Relaxed structures from a DFT study of interstitial Cu in Ta2O5 (C2/c)

They can include metastable forms and reference structures, such as a clean host or a free molecule. Learned potentials proposed many of the starting structures, and made any amorphous part.

A periodic cell (CuO50Ta20, charge +1), relaxed in r2SCAN:
71
Lattice="6.4114 -7.3006 0.0282 -7.7548 -2.4335 5.341 -5.068 -7.3006 -5.3974" pbc="T T T"
Ta -0.779 -13.461 -4.148
O -5.387 -6.816 -4.08
Cu 1.021 -11.052 -3.99
Ta -3.594 -10.96 -3.996
Ta -3.597 -6.143 -3.985
O -1.773 -14.959 -3.399
O -1.763 -10.07 -3.411
O -4.273 -9.462 -2.884
O 2.169 -11.949 -2.77
O -0.747 -12.414 -2.611
O -7.157 -10.004 -2.588
O -0.751 -7.555 -2.56
O -3.255 -11.823 -2.042
O 3.149 -9.385 -2.009
O -3.248 -6.957 -2.042
Ta -7.828 -8.501 -1.481
Ta -1.414 -6.039 -1.451
O -6.058 -12.67 -1.395
Ta -1.436 -10.938 -1.445
O 0.355 -10.232 -1.362
O -6.056 -7.786 -1.399
O 0.359 -5.343 -1.359
Ta -4.266 -13.359 -1.303
Ta -4.279 -8.487 -1.322
Ta 2.129 -6.057 -1.269
Ta 2.146 -10.883 -1.193
O -8.842 -11.814 -0.758
O -2.441 -14.248 -0.727
O -2.436 -9.384 -0.729
O 3.977 -6.957 -0.696
O -2.428 -4.508 -0.701
O -4.941 -14.862 -0.167
O -4.936 -9.996 -0.206
O 1.47 -7.573 -0.156
O -4.951 -5.137 -0.187
O 1.475 -2.709 -0.174
O -7.85 -14.355 0.038
O -1.431 -11.902 0.115
O -7.85 -9.435 0.102
O -1.415 -7.018 0.115
O -1.419 -2.156 0.128
O -3.943 -12.507 0.645
O -10.351 -10.094 0.616
O -3.932 -7.65 0.635
O 2.485 -5.219 0.674
O -3.933 -2.781 0.655
Ta -8.546 -10.919 1.204
Ta -2.081 -8.516 1.206
Ta -8.513 -6.111 1.201
Ta -2.062 -3.663 1.238
O -6.721 -11.582 1.278
O -0.321 -9.259 1.305
O -6.74 -6.821 1.28
O -0.302 -4.38 1.327
Ta -4.885 -10.901 1.385
Ta 1.433 -8.528 1.42
Ta -4.968 -6.121 1.364
O -9.525 -7.65 1.939
O -3.102 -10.073 1.965
O -3.112 -5.209 1.956
O -5.621 -9.446 2.496
O 0.783 -7.037 2.528
O -5.629 -4.609 2.476
O -2.088 -7.565 2.78
O -8.51 -5.133 2.766
O -4.607 -6.955 3.321
O -4.605 -2.09 3.327
Ta -2.778 -6.038 3.84
Ta -2.744 -10.938 3.919
O -0.979 -10.225 4.007
Ta -5.616 -3.647 4.034

A periodic cell (CuO50Ta20, charge +3, atomic moments summing to 1.9 μB), relaxed in r2SCAN:
71
Lattice="6.4114 -7.3006 0.0282 -7.7548 -2.4335 5.341 -5.068 -7.3006 -5.3974" pbc="T T T"
Ta -0.795 -13.434 -4.088
Ta -3.626 -10.921 -3.986
O -5.405 -6.81 -4.04
Ta -3.595 -6.266 -3.899
O -1.795 -14.953 -3.371
O -1.775 -10.081 -3.377
O 2.053 -11.832 -2.92
O -4.283 -9.435 -2.874
O -7.18 -10.025 -2.578
O -0.786 -7.559 -2.567
O -0.781 -12.433 -2.539
O -3.291 -11.82 -2.049
O 3.119 -9.364 -1.97
O -3.305 -6.924 -2.011
Ta -7.832 -8.55 -1.474
Ta -4.169 -13.39 -1.382
Ta -1.431 -10.921 -1.429
O -6.083 -7.8 -1.366
Ta -1.412 -6.045 -1.439
O 0.347 -10.238 -1.313
Ta -4.313 -8.517 -1.268
O 0.343 -5.323 -1.315
O -6.077 -12.774 -1.205
Ta 2.129 -10.91 -1.224
Ta 2.098 -6.056 -1.185
O -2.513 -14.283 -0.709
O -8.859 -11.828 -0.738
O -2.461 -9.375 -0.709
O 3.98 -6.919 -0.665
O -2.458 -4.514 -0.712
O -4.975 -10.015 -0.181
O -4.964 -5.165 -0.223
O 1.449 -2.715 -0.181
O -5.013 -14.862 -0.094
O 1.462 -7.578 -0.139
O -1.589 -11.91 0.13
O -7.845 -9.488 0.117
O -1.431 -7.015 0.135
O -7.776 -14.253 0.173
O -1.427 -2.156 0.159
O -10.359 -10.119 0.619
O -3.95 -2.805 0.645
Cu -6.063 -13.431 0.718
O -4.124 -12.558 0.701
O -3.955 -7.654 0.662
O 2.503 -5.188 0.688
Ta -8.52 -10.975 1.219
Ta -2.075 -8.507 1.214
Ta -8.547 -6.118 1.249
Ta -2.071 -3.677 1.231
O -0.332 -9.278 1.311
O -6.779 -6.813 1.289
Ta -5.005 -6.12 1.346
O -6.713 -11.728 1.36
Ta 1.437 -8.588 1.417
O -0.317 -4.394 1.375
Ta -4.91 -10.794 1.482
O -3.128 -10.072 1.986
O -9.576 -7.659 1.97
O -3.113 -5.223 1.984
O -5.706 -9.403 2.518
O 0.733 -7.051 2.493
O -5.634 -4.613 2.462
O -2.099 -7.583 2.815
O -8.554 -5.13 2.793
O -4.628 -2.094 3.331
O -4.617 -6.957 3.356
Ta -2.869 -6.081 3.824
Ta -2.759 -10.919 3.964
O -0.989 -10.227 4.021
Ta -5.636 -3.66 4.028

A periodic cell (CuO50Ta20, charge +2, atomic moments summing to 1 μB), relaxed in r2SCAN:
71
Lattice="6.4114 -7.3006 0.0282 -7.7548 -2.4335 5.341 -5.068 -7.3006 -5.3974" pbc="T T T"
Ta -0.787 -13.526 -4.234
O -5.382 -6.792 -4.098
Ta -3.578 -10.958 -4.016
Ta -3.595 -6.106 -3.979
Cu 0.477 -11.025 -3.554
O -1.762 -14.946 -3.389
O -1.747 -10.051 -3.427
O -4.245 -9.475 -2.869
O 2.174 -11.883 -2.819
O -0.669 -12.361 -2.702
O -7.144 -9.995 -2.588
O -0.738 -7.566 -2.557
O -3.208 -11.841 -2.049
O 3.156 -9.386 -2.009
O -3.251 -6.946 -2.042
O 0.367 -10.28 -1.462
Ta -7.822 -8.499 -1.485
O -6.054 -12.653 -1.405
Ta -1.493 -10.933 -1.41
O -6.054 -7.773 -1.42
Ta -1.418 -6.065 -1.44
O 0.353 -5.346 -1.371
Ta -4.281 -13.367 -1.296
Ta -4.29 -8.481 -1.319
Ta 2.113 -6.056 -1.294
Ta 2.191 -10.902 -1.174
O -8.836 -11.801 -0.767
O -2.432 -14.257 -0.721
O -2.431 -9.386 -0.716
O 4.003 -6.936 -0.715
O -2.422 -4.509 -0.707
O -4.944 -14.854 -0.169
O -4.943 -9.997 -0.202
O 1.492 -7.565 -0.153
O -4.939 -5.144 -0.194
O 1.478 -2.695 -0.18
O -7.803 -14.278 0.1
O -1.404 -11.916 0.115
O -7.785 -9.435 0.111
O -1.416 -7.022 0.132
O -1.42 -2.149 0.121
O -3.926 -12.507 0.639
O -10.334 -10.072 0.61
O -3.925 -7.656 0.637
O 2.501 -5.216 0.649
O -3.932 -2.775 0.654
Ta -8.551 -10.871 1.177
Ta -2.096 -8.514 1.235
Ta -8.5 -6.14 1.197
Ta -2.045 -3.658 1.243
O -6.729 -11.722 1.251
O -0.326 -9.262 1.281
O -6.725 -6.831 1.28
O -0.287 -4.374 1.323
Ta -4.904 -10.931 1.373
Ta 1.417 -8.53 1.418
Ta -4.958 -6.117 1.369
O -9.517 -7.657 1.943
O -3.113 -10.086 1.955
O -3.095 -5.206 1.959
O -5.647 -9.484 2.488
O 0.787 -7.038 2.53
O -5.619 -4.605 2.47
O -2.088 -7.577 2.815
O -8.49 -5.146 2.76
O -4.595 -6.96 3.32
O -4.591 -2.082 3.324
Ta -2.767 -6.025 3.848
Ta -2.728 -10.967 3.887
O -0.977 -10.22 3.987
Ta -5.616 -3.638 4.025

A periodic cell (CuO50Ta20, charge +2, atomic moments summing to 1 μB), relaxed in r2SCAN:
71
Lattice="6.4114 -7.3006 0.0282 -7.7548 -2.4335 5.341 -5.068 -7.3006 -5.3974" pbc="T T T"
Ta -0.734 -13.365 -4.115
O -5.4 -6.803 -4.043
Ta -3.627 -6.075 -3.982
Ta -3.704 -10.943 -3.939
O -1.81 -14.92 -3.416
O -1.821 -10.062 -3.345
O 2.102 -11.892 -2.826
O -4.349 -9.474 -2.811
O -0.674 -7.43 -2.721
O -7.2 -9.981 -2.6
O -0.783 -12.421 -2.533
O -3.297 -11.813 -2.016
O 3.106 -9.365 -1.99
O -3.254 -6.972 -2.034
Ta -7.889 -8.419 -1.602
O -6.08 -12.636 -1.372
Ta -1.463 -10.939 -1.415
O 0.306 -10.205 -1.357
O -6.11 -7.773 -1.373
Ta -1.469 -6.044 -1.437
Ta -4.312 -13.376 -1.324
Ta 2.073 -10.917 -1.261
Ta -4.312 -8.466 -1.266
O 0.332 -5.336 -1.338
Ta 2.114 -5.972 -1.115
O -2.467 -14.218 -0.72
O -8.877 -11.796 -0.742
O -2.519 -9.405 -0.686
O -2.474 -4.519 -0.71
O 3.95 -6.92 -0.644
O -4.976 -14.863 -0.188
O -4.992 -5.122 -0.172
O -5.061 -9.898 -0.052
O 1.42 -7.551 -0.147
O 1.437 -2.681 -0.114
O -7.946 -9.421 0.026
O -7.861 -14.291 0.125
O -1.45 -7.061 0.086
O -1.458 -2.15 0.134
O -1.426 -11.887 0.167
O -10.389 -10.083 0.627
O -3.976 -2.775 0.648
O -3.961 -12.505 0.65
O -3.968 -7.609 0.673
O 2.445 -5.182 0.727
Ta -8.618 -11.063 1.165
Ta -2.144 -8.533 1.243
Ta -8.548 -6.056 1.223
Ta -2.136 -3.641 1.23
O -6.771 -11.603 1.304
O -0.376 -9.257 1.314
O -6.754 -6.876 1.316
O -0.373 -4.39 1.324
Ta -4.937 -11.026 1.427
Cu -6.875 -8.842 1.403
Ta 1.384 -8.548 1.398
Ta -4.945 -6.035 1.42
O -9.558 -7.609 1.937
O -3.151 -10.074 1.995
O -3.158 -5.195 1.986
O 0.742 -7.033 2.512
O -5.706 -4.599 2.517
O -5.598 -9.421 2.596
O -2.121 -7.549 2.808
O -8.55 -5.114 2.791
O -4.657 -2.081 3.316
O -4.637 -6.922 3.367
Ta -2.806 -10.897 3.949
Ta -2.769 -6.062 3.922
O -1.033 -10.197 4.026
Ta -5.682 -3.604 4.08

A periodic cell (CuO50Ta20, charge +1), relaxed in r2SCAN:
71
Lattice="6.4114 -7.3006 0.0282 -7.7548 -2.4335 5.341 -5.068 -7.3006 -5.3974" pbc="T T T"
Ta -0.793 -13.48 -4.115
Ta -3.611 -10.982 -3.975
O -5.4 -6.841 -4.047
Ta -3.61 -6.176 -3.946
O -1.788 -14.988 -3.376
O -1.773 -10.098 -3.391
O -4.284 -9.484 -2.862
O 2.133 -11.941 -2.767
O -0.766 -12.444 -2.583
O -7.171 -10.03 -2.567
O -0.773 -7.577 -2.545
O -3.268 -11.844 -2.022
O 3.141 -9.41 -1.987
O -3.273 -6.973 -2.02
Ta -7.845 -8.531 -1.456
O -6.068 -12.69 -1.394
Ta -1.433 -10.958 -1.429
O -6.072 -7.815 -1.376
Ta -1.426 -6.063 -1.429
Ta -4.269 -13.378 -1.294
O 0.348 -10.247 -1.346
Ta -4.296 -8.518 -1.291
O 0.346 -5.369 -1.337
Ta 2.127 -10.919 -1.179
Ta 2.117 -6.08 -1.239
O -2.466 -14.284 -0.704
O -8.856 -11.842 -0.732
O -2.45 -9.411 -0.708
O 3.953 -6.994 -0.672
O -2.442 -4.533 -0.682
O -4.956 -10.027 -0.181
O -4.963 -5.162 -0.166
O 1.459 -2.733 -0.153
O -4.988 -14.849 -0.114
O 1.447 -7.598 -0.134
O -7.897 -14.41 0.035
O -1.435 -11.931 0.128
O -7.853 -9.476 0.121
O -1.43 -7.046 0.132
O -1.427 -2.183 0.153
O -10.364 -10.111 0.635
O -3.942 -12.521 0.668
O -3.949 -7.676 0.655
O 2.462 -5.248 0.7
O -3.943 -2.805 0.679
Cu -6.54 -13.533 1.072
Ta -8.548 -10.958 1.228
Ta -2.093 -8.545 1.227
Ta -8.533 -6.127 1.223
O -6.731 -11.634 1.332
O -0.334 -9.288 1.33
O -6.759 -6.849 1.294
O -0.316 -4.406 1.349
Ta -2.077 -3.69 1.259
Ta -4.903 -10.92 1.42
Ta 1.424 -8.561 1.436
Ta -4.992 -6.151 1.385
O -3.117 -10.095 1.989
O -9.545 -7.67 1.965
O -3.128 -5.236 1.979
O -5.642 -9.468 2.521
O -5.644 -4.635 2.499
O 0.771 -7.07 2.553
O -2.101 -7.587 2.796
O -8.517 -5.157 2.79
O -4.626 -6.98 3.334
O -4.618 -2.119 3.351
Ta -2.763 -10.963 3.945
Ta -2.797 -6.06 3.853
O -0.994 -10.246 4.029
Ta -5.635 -3.669 4.056

A periodic cell (CuO120Ta48, charge +1), relaxed in r2SCAN:
169
Lattice="-12.8228 0 -0.0563 -3.7247 7.3006 -10.7666 -3.7247 -7.3006 -10.7666" pbc="T T T"
O -17.811 -0.366 -20.897
O -7.786 0.492 -20.192
O -10.581 -0.361 -19.537
O -13.085 0.265 -19.013
O -15.971 -0.269 -18.746
O -12.078 -2.083 -18.173
O -18.474 0.336 -18.206
Ta -10.234 -1.211 -17.578
Ta -16.634 1.24 -17.631
O -8.461 -0.489 -17.503
O -14.861 1.943 -17.537
Ta -6.686 -1.2 -17.41
Ta -13.087 1.231 -17.444
O -17.667 -2.083 -16.884
O -11.249 0.345 -16.86
O -17.649 2.783 -16.873
O -7.36 -2.705 -16.305
O -13.761 -0.266 -16.328
O -7.351 2.172 -16.28
O -16.64 0.276 -16.056
O -10.236 -2.162 -16.008
O -10.233 2.698 -16.03
O -12.752 -2.774 -15.486
O -6.337 -0.343 -15.468
O -12.739 2.087 -15.501
Ta -17.314 -1.215 -14.952
Ta -10.921 -3.666 -14.898
Ta -10.907 1.193 -14.909
Ta -17.29 3.624 -14.929
O -9.145 -4.381 -14.821
O -15.545 -1.935 -14.845
Ta -13.77 -1.225 -14.755
O -9.13 0.487 -14.818
O -15.524 2.919 -14.845
Ta -13.748 3.636 -14.771
Ta -7.377 -3.675 -14.74
Ta -7.359 1.195 -14.72
O -5.519 -2.774 -14.155
O -11.925 -0.345 -14.172
O -11.917 4.527 -14.182
O -5.507 2.093 -14.147
O -14.432 5.138 -13.66
O -14.436 -4.602 -13.634
O -8.029 -2.162 -13.625
O -14.431 0.283 -13.647
O -8.02 2.705 -13.61
O -17.32 -5.129 -13.386
O -17.323 -0.264 -13.372
O -17.309 4.598 -13.364
O -10.916 -2.7 -13.331
O -10.904 2.171 -13.347
O -7.018 -4.517 -12.792
O -13.424 -2.08 -12.807
O -7.008 0.35 -12.78
O -13.408 2.794 -12.817
O -7.002 5.22 -12.784
Ta -5.182 -3.597 -12.271
Ta -11.583 -6.069 -12.223
O -16.216 -2.937 -12.158
Ta -11.58 -1.189 -12.222
Ta -5.161 1.254 -12.209
O -16.208 1.956 -12.171
Ta -11.565 3.682 -12.239
Ta -5.158 6.101 -12.203
O -9.808 -5.356 -12.13
Ta -14.423 -3.63 -12.074
Ta -8.031 -1.196 -12.058
O -9.804 -0.487 -12.136
Ta -14.426 1.263 -12.086
O -9.793 4.39 -12.142
Ta -14.433 6.09 -12.09
Ta -8.036 -6.058 -12.037
Ta -8.019 3.677 -12.046
O -12.6 -4.518 -11.485
O -6.184 -2.075 -11.469
O -12.592 0.362 -11.492
O -6.181 2.793 -11.465
O -12.591 5.216 -11.496
O -15.093 -0.247 -10.972
O -15.104 4.597 -10.964
O -15.102 -5.121 -10.921
O -8.689 -2.697 -10.933
O -8.696 2.179 -10.927
O -8.694 7.033 -10.922
O -11.584 -7.035 -10.655
O -5.194 -4.622 -10.682
O -11.589 -2.157 -10.654
O -11.57 2.719 -10.662
O -5.177 0.306 -10.628
O -5.168 5.147 -10.626
O -7.678 -5.217 -10.097
O -14.096 -2.768 -10.118
O -7.692 -0.329 -10.098
O -14.085 2.099 -10.129
O -7.677 4.526 -10.096
Ta -12.238 1.23 -9.553
Ta -5.866 -6.159 -9.522
O -10.472 -4.364 -9.45
Ta -12.25 -3.665 -9.54
Ta -5.9 -1.164 -9.518
O -10.473 0.503 -9.451
Ta -5.836 3.638 -9.514
O -10.472 5.338 -9.453
Ta -12.239 6.054 -9.542
Ta -15.082 -6.161 -9.384
Ta -8.695 -3.66 -9.362
Cu -4.077 -3.745 -9.365
O -4.065 -1.832 -9.432
Ta -15.049 -1.165 -9.386
O -4.062 2.931 -9.424
Ta -15.109 3.639 -9.389
Ta -8.707 6.054 -9.359
Ta -8.709 1.232 -9.35
O -13.263 -5.22 -8.806
O -6.852 -2.764 -8.784
O -13.257 -0.331 -8.806
O -6.86 2.1 -8.774
O -13.269 4.525 -8.806
O -9.358 -2.157 -8.246
O -2.95 0.301 -8.217
O -9.376 2.72 -8.239
O -2.955 5.144 -8.219
O -2.913 -4.651 -8.143
O -5.838 -5.115 -7.984
O -12.257 -2.696 -7.97
O -12.25 2.178 -7.976
O -5.852 -0.246 -7.932
O -5.841 4.599 -7.94
O -8.343 -4.519 -7.415
O -14.763 -2.078 -7.434
O -8.353 0.362 -7.41
O -14.764 2.791 -7.439
Ta -12.926 3.676 -6.856
Ta -6.526 -3.632 -6.822
Ta -12.912 -1.196 -6.844
O -11.142 -0.485 -6.764
Ta -6.518 1.262 -6.816
O -11.151 4.389 -6.76
O -4.731 -2.937 -6.74
Ta -9.365 -1.186 -6.678
O -4.736 1.956 -6.73
Ta -9.379 3.683 -6.663
Ta -2.939 -3.593 -6.569
Ta -2.961 1.254 -6.638
O -7.522 -2.079 -6.094
O -13.938 0.35 -6.122
O -7.536 2.795 -6.085
O -10.029 -2.7 -5.571
O -10.04 2.172 -5.554
O -3.622 -0.265 -5.53
O -12.917 -2.162 -5.278
O -6.515 0.284 -5.255
O -12.926 2.705 -5.292
O -2.604 -2.775 -4.691
O -9.021 -0.343 -4.729
O -2.615 2.091 -4.7
Ta -13.587 1.196 -4.182
O -5.402 -1.934 -4.057
Ta -7.177 -1.223 -4.146
O -11.815 0.489 -4.083
Ta -10.04 1.197 -3.991
Ta -3.633 -1.213 -3.95
O -1.786 -0.342 -3.378
O -8.206 2.088 -3.401
O -4.306 0.278 -2.845
O -7.183 -0.265 -2.573
O -9.695 0.344 -2.04
O -12.481 -0.49 -1.398
O -2.464 0.346 -0.697

A periodic cell (CuO120Ta48, charge +3, atomic moments summing to 1.9 μB), relaxed in r2SCAN:
169
Lattice="-12.8228 0 -0.0563 -3.7247 7.3006 -10.7666 -3.7247 -7.3006 -10.7666" pbc="T T T"
O -17.821 -0.37 -20.906
O -7.784 0.491 -20.168
O -10.568 -0.356 -19.526
O -13.076 0.267 -19.02
O -16.005 -0.263 -18.752
O -12.073 -2.091 -18.166
O -18.515 0.377 -18.188
Ta -10.229 -1.223 -17.566
Ta -16.605 1.253 -17.615
O -8.458 -0.499 -17.481
Ta -13.065 1.233 -17.452
O -14.847 1.953 -17.539
Ta -6.698 -1.229 -17.376
O -17.669 -2.084 -16.873
O -11.252 0.335 -16.853
O -17.658 2.783 -16.9
O -13.777 -0.27 -16.351
O -7.376 -2.723 -16.294
O -7.333 2.155 -16.317
O -10.235 -2.171 -15.991
O -16.631 0.277 -16.049
O -10.231 2.696 -16.024
O -12.756 -2.777 -15.481
O -6.334 -0.351 -15.457
O -12.735 2.072 -15.499
Ta -10.936 -3.665 -14.889
Ta -17.305 -1.207 -14.945
Ta -10.897 1.191 -14.907
O -15.531 2.909 -14.854
Ta -17.299 3.618 -14.921
O -9.155 -4.388 -14.794
O -15.545 -1.946 -14.811
Ta -13.774 -1.208 -14.778
O -9.121 0.488 -14.81
Ta -13.752 3.615 -14.781
Ta -7.405 -3.673 -14.718
Ta -7.351 1.204 -14.725
O -11.926 -0.357 -14.157
O -11.916 4.515 -14.183
O -5.5 -2.782 -14.122
O -5.503 2.082 -14.144
O -14.476 -4.614 -13.682
O -14.438 5.127 -13.678
O -8.021 -2.167 -13.606
O -14.426 0.282 -13.648
O -8.007 2.709 -13.619
O -17.311 -5.144 -13.358
O -17.318 -0.273 -13.36
O -17.314 4.596 -13.364
O -10.938 -2.71 -13.311
O -10.903 2.16 -13.34
O -13.444 -2.085 -12.82
O -7.007 0.346 -12.775
O -13.409 2.793 -12.817
O -6.998 5.22 -12.775
O -7.003 -4.522 -12.75
Ta -5.251 -3.636 -12.29
Ta -11.568 -6.122 -12.246
Ta -14.312 -3.661 -12.158
Ta -11.576 -1.174 -12.223
Ta -5.157 1.239 -12.19
O -16.21 1.948 -12.165
Ta -11.557 3.682 -12.248
Ta -5.155 6.102 -12.191
O -9.811 -5.371 -12.114
O -9.807 -0.5 -12.102
Ta -14.425 1.267 -12.089
O -9.787 4.38 -12.139
Ta -14.436 6.064 -12.108
Ta -8.046 -6.102 -12.011
O -16.216 -3.029 -11.983
Ta -8.017 -1.189 -12.037
Ta -8.01 3.667 -12.042
O -12.65 -4.542 -11.491
O -6.181 -2.09 -11.463
O -12.595 0.362 -11.49
O -6.175 2.777 -11.453
O -12.588 5.215 -11.491
O -15.1 -0.244 -10.959
O -15.1 4.591 -10.961
O -15.16 -5.116 -10.864
O -8.693 -2.703 -10.93
O -8.685 2.163 -10.927
O -8.679 7.016 -10.911
O -11.593 -7.042 -10.653
O -11.725 -2.176 -10.658
O -11.563 2.725 -10.657
O -5.084 -4.518 -10.554
O -5.141 0.257 -10.62
O -5.17 5.145 -10.619
O -7.638 -5.203 -10.097
Cu -16.2 -3.684 -10.054
O -14.271 -2.816 -10.078
O -7.664 -0.351 -10.084
O -14.084 2.098 -10.123
O -7.672 4.516 -10.088
Ta -12.218 1.251 -9.558
Ta -5.866 -6.139 -9.489
Ta -12.252 -3.686 -9.509
Ta -5.872 -1.201 -9.502
Ta -5.829 3.633 -9.505
Ta -12.221 6.033 -9.538
O -10.486 -4.363 -9.445
Ta -8.691 -3.656 -9.357
O -4.04 -1.975 -9.385
O -10.468 0.496 -9.449
O -4.055 2.932 -9.411
Ta -15.105 3.636 -9.384
O -10.46 5.332 -9.434
Ta -15.071 -6.265 -9.301
Ta -15.063 -1.043 -9.318
Ta -8.696 1.22 -9.347
Ta -8.689 6.036 -9.333
O -13.293 -5.225 -8.792
O -6.848 -2.775 -8.778
O -13.268 -0.332 -8.803
O -6.853 2.088 -8.766
O -13.262 4.522 -8.799
O -3.012 -4.528 -8.291
O -9.364 -2.162 -8.263
O -3.024 0.339 -8.203
O -9.368 2.709 -8.238
O -2.939 5.157 -8.208
O -12.279 -2.701 -7.966
O -12.254 2.171 -7.966
O -5.833 -5.138 -7.944
O -5.83 -0.261 -7.934
O -5.839 4.593 -7.929
O -8.338 -4.519 -7.419
O -14.774 -2.059 -7.413
O -8.344 0.345 -7.407
O -14.768 2.79 -7.422
Ta -6.505 -3.64 -6.823
Ta -12.92 -1.195 -6.818
O -11.141 -0.498 -6.762
Ta -6.528 1.247 -6.814
Ta -12.923 3.669 -6.842
O -4.719 -2.929 -6.731
Ta -9.368 -1.205 -6.686
O -4.749 1.966 -6.702
Ta -9.378 3.668 -6.659
O -11.149 4.38 -6.749
Ta -2.947 -3.601 -6.591
Ta -2.981 1.29 -6.582
O -7.517 -2.09 -6.095
O -13.943 0.354 -6.112
O -7.537 2.783 -6.072
O -10.024 -2.72 -5.582
O -10.039 2.149 -5.562
O -3.623 -0.256 -5.516
O -12.915 -2.166 -5.266
O -6.517 0.269 -5.252
O -12.931 2.703 -5.273
O -2.61 -2.781 -4.708
O -9.018 -0.368 -4.736
O -2.622 2.098 -4.674
Ta -7.159 -1.257 -4.165
Ta -13.575 1.185 -4.172
O -5.39 -1.948 -4.053
O -11.815 0.467 -4.085
Ta -10.028 1.149 -4.018
Ta -3.62 -1.222 -3.946
O -1.784 -0.342 -3.372
O -8.226 2.08 -3.394
O -4.299 0.274 -2.834
O -7.18 -0.288 -2.576
O -9.704 0.337 -2.047
O -12.477 -0.498 -1.395
O -2.433 0.379 -0.681

A periodic cell (CuO120Ta48, charge +2, atomic moments summing to 1 μB), relaxed in r2SCAN:
169
Lattice="-12.8228 0 -0.0563 -3.7247 7.3006 -10.7666 -3.7247 -7.3006 -10.7666" pbc="T T T"
O -17.817 -0.357 -20.899
O -7.788 0.512 -20.207
O -10.576 -0.354 -19.531
O -13.081 0.261 -19.016
O -15.973 -0.283 -18.744
O -12.081 -2.083 -18.178
O -18.484 0.35 -18.21
Ta -10.232 -1.226 -17.569
Ta -16.624 1.219 -17.644
O -8.465 -0.491 -17.509
O -14.855 1.937 -17.542
Ta -6.689 -1.198 -17.418
Ta -13.09 1.206 -17.435
O -17.671 -2.085 -16.891
O -11.242 0.34 -16.861
O -17.65 2.779 -16.884
O -7.361 -2.705 -16.31
O -13.758 -0.275 -16.328
O -7.355 2.162 -16.294
O -16.639 0.273 -16.061
O -10.235 -2.168 -15.999
O -10.213 2.687 -16.033
O -12.754 -2.779 -15.488
O -6.337 -0.344 -15.472
O -12.726 2.088 -15.508
Ta -17.32 -1.219 -14.957
Ta -10.923 -3.677 -14.892
O -15.549 -1.943 -14.851
Ta -10.912 1.173 -14.9
O -15.517 2.914 -14.856
Ta -17.276 3.618 -14.94
O -9.146 -4.387 -14.821
O -9.131 0.48 -14.819
Ta -13.739 3.638 -14.772
Ta -7.377 -3.68 -14.75
Ta -13.78 -1.24 -14.747
Ta -7.363 1.189 -14.724
O -5.521 -2.777 -14.155
O -11.926 -0.353 -14.171
O -5.503 2.093 -14.156
O -11.916 4.527 -14.183
O -14.433 5.134 -13.664
O -14.443 -4.604 -13.632
O -8.035 -2.163 -13.639
O -14.432 0.275 -13.648
O -8.018 2.704 -13.62
O -17.336 -5.137 -13.371
O -17.324 -0.263 -13.379
O -10.903 2.166 -13.351
O -17.297 4.582 -13.365
O -10.921 -2.709 -13.327
O -7.021 -4.516 -12.786
O -13.429 -2.084 -12.808
O -7.006 0.352 -12.784
O -13.409 2.786 -12.822
O -7.002 5.218 -12.788
Ta -5.18 -3.594 -12.269
Ta -11.604 -6.066 -12.216
O -16.226 -2.925 -12.172
Ta -11.582 -1.198 -12.219
Ta -5.153 1.263 -12.231
O -16.206 1.956 -12.183
Ta -11.567 3.674 -12.238
Ta -5.149 6.076 -12.229
Ta -8.062 -6.043 -12.052
O -9.823 -5.346 -12.136
Ta -14.44 -3.63 -12.071
Ta -8.033 -1.196 -12.079
O -9.809 -0.488 -12.141
Ta -14.424 1.254 -12.086
Ta -8.022 3.672 -12.054
O -9.796 4.385 -12.145
Ta -14.438 6.086 -12.09
O -12.608 -4.515 -11.482
O -6.189 -2.068 -11.486
O -12.604 0.351 -11.494
O -6.182 2.786 -11.47
O -12.595 5.212 -11.499
O -15.114 -0.259 -10.969
O -15.108 4.595 -10.968
O -15.113 -5.121 -10.932
O -8.692 -2.693 -10.942
O -8.699 2.177 -10.931
O -8.675 7.04 -10.919
O -11.588 -7.033 -10.65
O -11.577 2.708 -10.665
O -5.149 -4.551 -10.623
O -11.589 -2.158 -10.647
O -5.134 0.305 -10.634
O -5.18 5.155 -10.633
O -7.667 -5.214 -10.114
O -14.103 -2.772 -10.116
O -7.686 -0.325 -10.105
O -14.094 2.091 -10.134
O -7.682 4.526 -10.099
Ta -5.878 -6.231 -9.599
Ta -12.252 1.218 -9.554
Ta -12.256 6.049 -9.553
Ta -12.246 -3.663 -9.539
O -4.082 -1.971 -9.465
Ta -5.91 -1.111 -9.55
O -10.48 0.497 -9.452
Ta -5.842 3.637 -9.518
O -10.482 5.336 -9.466
Ta -15.076 -6.132 -9.39
O -10.464 -4.36 -9.449
Ta -8.688 -3.655 -9.378
Ta -15.074 -1.194 -9.398
O -4.069 2.931 -9.432
Ta -15.117 3.635 -9.393
Ta -8.723 6.043 -9.364
Ta -8.724 1.242 -9.348
Cu -4.626 -3.719 -8.933
O -13.26 -5.222 -8.808
O -6.84 -2.747 -8.802
O -13.283 -0.346 -8.816
O -6.864 2.099 -8.777
O -13.274 4.518 -8.811
O -2.918 -4.591 -8.195
O -9.341 -2.17 -8.237
O -2.987 0.262 -8.226
O -9.382 2.722 -8.241
O -2.957 5.143 -8.225
O -5.761 -5.061 -8.076
O -12.262 -2.7 -7.969
O -12.26 2.166 -7.977
O -5.843 -0.247 -7.942
O -5.845 4.596 -7.943
O -8.3 -4.539 -7.422
O -14.771 -2.081 -7.433
O -8.353 0.358 -7.415
O -14.772 2.776 -7.448
Ta -12.931 -1.197 -6.854
Ta -12.934 3.668 -6.86
Ta -6.59 -3.625 -6.789
O -4.727 -2.986 -6.846
O -11.154 -0.483 -6.779
Ta -6.524 1.264 -6.818
O -11.158 4.382 -6.765
Ta -9.385 -1.176 -6.681
Ta -2.968 1.238 -6.652
O -4.74 1.948 -6.736
Ta -9.386 3.684 -6.659
Ta -2.898 -3.621 -6.56
O -7.519 -2.078 -6.089
O -13.946 0.347 -6.127
O -7.538 2.794 -6.087
O -10.022 -2.7 -5.575
O -10.045 2.169 -5.556
O -3.629 -0.274 -5.537
O -12.924 -2.165 -5.284
O -6.522 0.283 -5.257
O -12.936 2.705 -5.289
O -2.61 -2.782 -4.698
O -9.026 -0.346 -4.733
O -2.624 2.084 -4.707
Ta -13.598 1.199 -4.182
O -5.407 -1.94 -4.077
Ta -7.18 -1.21 -4.132
O -11.825 0.49 -4.087
Ta -3.64 -1.214 -3.954
Ta -10.051 1.197 -3.991
O -1.79 -0.35 -3.383
O -8.213 2.082 -3.402
O -4.313 0.274 -2.849
O -7.178 -0.264 -2.56
O -9.697 0.342 -2.042
O -12.486 -0.494 -1.409
O -2.442 0.368 -0.712
